Relaxed point defects in Pm3Al (P63/mmc)

Each is one defect in a periodic cell, named by the atoms that it adds and removes. Nearby atoms may have rearranged, and its site needn't be the most stable one. Unless it was free, the lattice is the bulk crystal's, which may come from another functional.

One interstitial H atom (Al8HPm24, net moment 3.8 μB), relaxed in r2SCAN with the lattice free:
33
Lattice="-3.517 6.0929 5.3776 -10.5308 -6.0799 -0.0015 28.0967 -0.0253 0.003" pbc="T T T"
Pm 6.995 -2.159 1.332
Pm -0.024 -2.126 1.301
Al 17.555 -2.054 1.35
Al -3.504 -1.991 1.346
Al 3.476 -1.986 1.348
Pm 1.823 1.085 1.306
Pm 19.166 1.079 1.333
Pm 26.216 1.067 1.306
Pm -7.011 -2.151 1.362
Pm 14.016 -2.168 1.375
Al 10.505 -2.026 1.351
Pm 8.895 1.049 1.351
Pm 5.134 1.131 1.364
Pm 12.138 1.088 1.374
Pm 15.895 1.088 1.37
Pm 22.894 1.12 1.353
H -0.022 0.017 2.692
Pm -5.18 -1.094 4.02
Pm 5.157 -1.109 4.035
Pm 12.154 -1.072 4.017
Pm -12.183 -1.048 4.009
Pm -8.94 -1.012 4.033
Al -3.522 2.024 4.036
Al 3.458 2.029 4.037
Al 17.545 2.039 4.036
Al 10.495 2.066 4.037
Pm 6.966 2.188 4.021
Pm 14.032 2.182 4.012
Pm 1.835 -1.052 4.082
Pm 8.885 -1.068 4.053
Pm -1.869 -1.047 4.077
Pm -0.023 2.164 4.08
Pm 21.057 2.171 4.055

One Pm vacancy (Al12Pm35), relaxed in r2SCAN:
47
Lattice="0 0 -10.708 0 -12.2081 0 -10.5726 6.1041 0" pbc="T T T"
Pm -3.547 -8.248 -9.37
Al -0.172 -8.154 -9.37
Al -7.048 -8.106 -9.37
Pm -1.572 -5.087 -9.37
Pm -8.637 -4.63 -9.37
Pm -5.46 -4.63 -9.37
Al -3.352 -2.05 -9.37
Pm -8.898 1.045 -9.37
Pm -5.199 1.045 -9.37
Pm -1.952 1.017 -9.37
Pm -10.55 3.96 -9.37
Pm -8.76 -1.363 -6.898
Pm -5.336 -1.363 -6.898
Pm -0.217 -10.031 -6.69
Pm -8.689 -7.119 -6.736
Pm -5.408 -7.119 -6.736
Pm -1.532 -7.082 -6.655
Pm -3.307 -3.927 -6.69
Pm -1.992 -0.978 -6.655
Al -10.518 2.041 -6.707
Al -3.579 2.041 -6.707
Pm -7.048 2.189 -6.679
Al -7.048 -4.149 -6.612
Pm -1.852 -10.984 -4.016
Pm -3.592 -8.284 -4.016
Al -7.048 -8.131 -4.016
Pm -8.727 -5.019 -4.016
Pm -5.37 -5.019 -4.016
Pm -1.672 -4.88 -4.016
Pm -7.048 -2.173 -4.016
Al -10.507 -2.05 -4.016
Al -3.59 -2.05 -4.016
Pm -8.948 0.959 -4.016
Pm -5.149 0.959 -4.016
Pm -10.505 3.924 -4.016
Pm -1.532 -7.082 -1.376
Al -7.048 -4.149 -1.419
Pm -1.992 -0.978 -1.376
Pm -7.048 2.189 -1.352
Pm -0.217 -10.031 -1.341
Pm -8.689 -7.119 -1.295
Pm -5.408 -7.119 -1.295
Pm -3.307 -3.927 -1.341
Al -10.518 2.041 -1.324
Al -3.579 2.041 -1.324
Pm -8.76 -1.363 -1.133
Pm -5.336 -1.363 -1.133

One Al vacancy (Al11Pm36, net moment 6.2 μB), relaxed in r2SCAN:
47
Lattice="0 0 -10.708 0 -12.2081 0 -10.5726 6.1041 0" pbc="T T T"
Pm -3.622 -8.273 -9.37
Pm -8.645 -5.105 -9.37
Pm -5.408 -5.016 -9.37
Pm -1.695 -4.935 -9.37
Pm -6.95 -2.169 -9.37
Pm 0 -2.175 -9.37
Al -3.524 -2.035 -9.37
Pm -1.927 1 -9.37
Pm -5.165 1.088 -9.37
Pm -8.878 1.169 -9.37
Al -7.048 4.069 -9.37
Al -3.502 -10.161 -6.694
Pm 0 -10.037 -6.663
Pm -8.688 -7.185 -6.685
Pm -5.402 -7.196 -6.685
Pm -1.644 -7.19 -6.663
Al -7.07 -4.057 -6.694
Al 0 -4.095 -6.694
Pm -3.518 -3.932 -6.685
Pm -8.929 -1.086 -6.663
Pm -5.171 -1.091 -6.685
Pm -1.884 -1.081 -6.685
Pm -7.055 2.172 -6.685
Pm -3.526 -8.27 -4.016
Al 0 -8.139 -4.016
Pm -8.696 -5.022 -4.016
Pm -5.419 -5.01 -4.016
Pm -1.649 -5.02 -4.016
Pm -7.047 -2.166 -4.016
Pm 0 -2.188 -4.016
Al -3.524 -2.035 -4.016
Pm -8.924 1.084 -4.016
Pm -5.154 1.094 -4.016
Pm -1.877 1.082 -4.016
Al -7.048 4.069 -4.016
Pm 0 -10.037 -1.368
Pm -1.644 -7.19 -1.368
Pm -8.929 -1.086 -1.368
Al -3.502 -10.161 -1.337
Pm -8.688 -7.185 -1.346
Pm -5.402 -7.196 -1.346
Al -7.07 -4.057 -1.337
Al 0 -4.095 -1.337
Pm -3.518 -3.932 -1.346
Pm -5.171 -1.091 -1.346
Pm -1.884 -1.081 -1.346
Pm -7.055 2.172 -1.346
